Relaxed structures: Pm-3m TiIr3(110) on Pnma GeSe(001)

2 cells of TiIr3(110) on 1 of GeSe(001), with [001] along [010]; the film is strained by +0.4% and −1.4% in the plane and +0.6% along its normal. The learned potential PET-MAD placed the film on the substrate, for up to three pairs of terminations. DFT then relaxed up to 6 Å on each side of the interface, with the rest of the substrate held and the rest of the film rigid, and the same atoms of each slab alone.

The interface (20 Ge, 30 Ir, 20 Se and 10 Ti atoms), relaxed in r2SCAN+rVV10:
80
Lattice="3.7854 0 0 0 10.9043 0 0 0 50.4" pbc="T T F"
Ge 2.84 0.512 7.39
Se 2.836 9.196 8.671
Se 0.948 1.534 8.75
Ge 0.944 4.102 9.215
Ge 0.943 9.579 10.351
Se 2.836 3.809 10.884
Se 0.947 7.088 10.965
Ge 2.839 1.29 11.536
Ge 2.841 6.818 12.661
Se 0.946 1.612 13.222
Se 2.839 9.292 13.325
Ge 0.946 4.108 13.805
Ge 0.946 9.56 15.028
Se 2.839 3.84 15.508
Se 0.946 7.064 15.611
Ge 2.839 1.344 16.091
Ge 2.839 6.796 17.314
Se 0.946 1.612 17.793
Se 2.839 9.292 17.897
Ge 0.946 4.108 18.376
Ge 0.946 9.56 19.599
Se 2.839 3.84 20.079
Se 0.946 7.064 20.182
Ge 2.839 1.344 20.662
Ge 2.839 6.796 21.885
Se 0.946 1.612 22.364
Se 2.839 9.292 22.468
Ge 0.946 4.108 22.947
Ge 0.946 9.56 24.17
Se 2.839 3.84 24.65
Se 0.947 7.088 24.764
Ge 2.84 1.325 25.067
Ge 2.841 6.64 26.471
Se 0.947 1.328 26.767
Se 2.84 9.208 27.207
Ge 0.947 3.53 28.005
Ge 0.946 9.383 28.838
Se 0.952 6.58 28.892
Se 2.84 1.047 29.649
Ge 2.84 4.092 29.729
Ir 0.947 2.518 30.686
Ir 0.948 7.936 30.85
Ir 0.947 5.25 30.925
Ir 0.948 10.682 30.862
Ir 2.84 9.306 32.195
Ti 2.84 1.121 32.318
Ir 2.84 3.827 32.26
Ti 2.84 6.609 32.298
Ir 0.947 2.482 33.569
Ir 0.947 5.2 33.602
Ir 0.948 7.946 33.586
Ir 0.947 10.661 33.576
Ti 2.84 9.296 34.941
Ir 2.84 1.109 34.964
Ti 2.84 3.849 34.977
Ir 2.84 6.585 34.954
Ir 0.948 2.483 36.317
Ir 0.947 5.212 36.314
Ir 0.948 7.935 36.317
Ir 0.947 10.664 36.314
Ti 2.84 1.121 37.682
Ir 2.84 3.848 37.681
Ti 2.84 6.573 37.682
Ir 2.84 9.3 37.681
Ir 0.948 2.48 39.042
Ir 0.948 5.214 39.043
Ir 0.948 7.933 39.042
Ir 0.948 10.666 39.043
Ir 2.841 1.121 40.424
Ti 2.839 3.849 40.394
Ir 2.841 6.573 40.424
Ti 2.839 9.301 40.394
Ir 0.949 2.486 41.815
Ir 0.948 5.205 41.813
Ir 0.949 7.939 41.815
Ir 0.948 10.658 41.813
Ti 2.842 1.123 42.957
Ir 2.843 3.845 43.019
Ti 2.842 6.575 42.957
Ir 2.843 9.297 43.019

The strained slab of Pm-3m TiIr3(110) alone (30 Ir and 10 Ti atoms), relaxed in r2SCAN+rVV10:
40
Lattice="3.7854 0 0 0 10.9043 0 0 0 25.6" pbc="T T F"
Ir 0.946 2.434 6.774
Ir 0.946 5.264 6.773
Ir 0.946 7.886 6.774
Ir 0.946 10.716 6.773
Ir 2.838 3.849 8.04
Ir 2.838 9.301 8.04
Ti 2.838 1.123 8.056
Ti 2.838 6.575 8.056
Ir 0.946 2.492 9.394
Ir 0.946 5.205 9.393
Ir 0.946 7.944 9.394
Ir 0.946 10.658 9.393
Ir 2.838 1.123 10.771
Ti 2.838 3.849 10.789
Ir 2.838 6.575 10.771
Ti 2.838 9.301 10.789
Ir 0.946 2.484 12.119
Ir 0.945 5.213 12.116
Ir 0.946 7.936 12.119
Ir 0.945 10.665 12.116
Ti 2.838 1.122 13.484
Ir 2.838 3.848 13.483
Ti 2.838 6.574 13.484
Ir 2.838 9.3 13.483
Ir 0.946 2.481 14.844
Ir 0.946 5.215 14.845
Ir 0.946 7.933 14.844
Ir 0.946 10.667 14.845
Ir 2.839 1.121 16.226
Ti 2.837 3.85 16.196
Ir 2.839 6.574 16.226
Ti 2.837 9.302 16.196
Ir 0.948 2.487 17.617
Ir 0.946 5.206 17.615
Ir 0.948 7.939 17.617
Ir 0.946 10.659 17.615
Ti 2.84 1.124 18.759
Ir 2.841 3.846 18.821
Ti 2.84 6.576 18.759
Ir 2.841 9.298 18.821

The interface (20 Ge, 30 Ir, 20 Se and 10 Ti atoms), relaxed in r2SCAN+rVV10:
80
Lattice="3.7854 0 0 0 10.9043 0 0 0 50.4" pbc="T T F"
Ge 2.84 0.512 7.34
Se 2.836 9.196 8.62
Se 0.948 1.534 8.7
Ge 0.944 4.102 9.165
Ge 0.943 9.579 10.3
Se 2.836 3.809 10.834
Se 0.947 7.088 10.915
Ge 2.839 1.29 11.486
Ge 2.841 6.818 12.61
Se 0.946 1.612 13.172
Se 2.839 9.292 13.275
Ge 0.946 4.108 13.755
Ge 0.946 9.56 14.978
Se 2.839 3.84 15.457
Se 0.946 7.064 15.561
Ge 2.839 1.344 16.041
Ge 2.839 6.796 17.263
Se 0.946 1.612 17.743
Se 2.839 9.292 17.846
Ge 0.946 4.108 18.326
Ge 0.946 9.56 19.549
Se 2.839 3.84 20.028
Se 0.946 7.064 20.132
Ge 2.839 1.344 20.612
Ge 2.839 6.796 21.834
Se 0.946 1.612 22.314
Se 2.839 9.292 22.417
Ge 0.946 4.108 22.897
Ge 0.946 9.56 24.12
Se 2.839 3.84 24.6
Se 0.949 7.092 24.703
Ge 2.836 1.355 25.168
Ge 2.843 6.67 26.411
Se 0.943 1.511 26.875
Se 2.834 9.271 27.08
Ge 0.938 3.908 27.735
Ge 0.94 9.13 28.711
Se 0.959 6.661 28.84
Ge 2.832 3.919 29.579
Se 2.832 0.83 29.67
Ir 0.939 5.034 30.804
Ir 0.939 10.414 30.768
Ti 0.94 2.292 31.017
Ti 0.94 7.746 31.143
Ir 2.832 3.65 32.209
Ir 2.832 9.107 32.235
Ir 2.832 0.895 32.251
Ir 2.833 6.354 32.265
Ir 0.939 2.281 33.567
Ti 0.94 5.019 33.675
Ir 0.939 7.741 33.664
Ti 0.939 10.443 33.7
Ir 2.832 0.919 34.969
Ir 2.832 3.643 34.967
Ir 2.832 6.359 34.983
Ir 2.832 9.103 34.985
Ti 0.939 2.283 36.357
Ir 0.939 5.01 36.356
Ti 0.939 7.735 36.357
Ir 0.939 10.462 36.356
Ir 2.832 0.919 37.725
Ir 2.832 3.648 37.721
Ir 2.832 6.371 37.725
Ir 2.832 9.1 37.721
Ir 0.941 2.284 39.071
Ti 0.94 5.013 39.092
Ir 0.941 7.736 39.071
Ti 0.94 10.465 39.092
Ir 2.831 0.926 40.441
Ir 2.834 3.643 40.442
Ir 2.831 6.378 40.441
Ir 2.834 9.095 40.442
Ti 0.943 2.29 41.81
Ir 0.942 5.013 41.825
Ti 0.943 7.743 41.81
Ir 0.942 10.465 41.825
Ir 2.835 0.965 43.059
Ir 2.833 3.609 43.061
Ir 2.835 6.418 43.059
Ir 2.833 9.061 43.061

The strained slab of Pm-3m TiIr3(110) alone (30 Ir and 10 Ti atoms), relaxed in r2SCAN+rVV10:
40
Lattice="3.7854 0 0 0 10.9043 0 0 0 25.6" pbc="T T F"
Ti 0.936 2.305 6.842
Ir 0.936 5.031 6.794
Ti 0.936 7.757 6.842
Ir 0.936 10.483 6.794
Ir 2.829 0.927 7.979
Ir 2.829 3.683 7.979
Ir 2.829 6.379 7.979
Ir 2.829 9.135 7.979
Ir 0.936 2.305 9.364
Ti 0.936 5.031 9.433
Ir 0.936 7.757 9.364
Ti 0.936 10.483 9.433
Ir 2.829 0.939 10.749
Ir 2.829 3.671 10.749
Ir 2.829 6.391 10.749
Ir 2.829 9.123 10.749
Ti 0.936 2.304 12.118
Ir 0.936 5.031 12.117
Ti 0.936 7.756 12.118
Ir 0.936 10.483 12.117
Ir 2.829 0.94 13.485
Ir 2.829 3.669 13.482
Ir 2.829 6.392 13.485
Ir 2.829 9.121 13.482
Ir 0.938 2.305 14.832
Ir 0.938 7.757 14.832
Ti 0.936 5.034 14.853
Ti 0.936 10.486 14.853
Ir 2.828 0.947 16.201
Ir 2.831 3.664 16.203
Ir 2.828 6.399 16.201
Ir 2.831 9.116 16.203
Ti 0.94 2.312 17.571
Ir 0.939 5.034 17.586
Ti 0.94 7.764 17.571
Ir 0.939 10.486 17.586
Ir 2.832 0.987 18.82
Ir 2.83 3.63 18.821
Ir 2.832 6.439 18.82
Ir 2.83 9.082 18.821
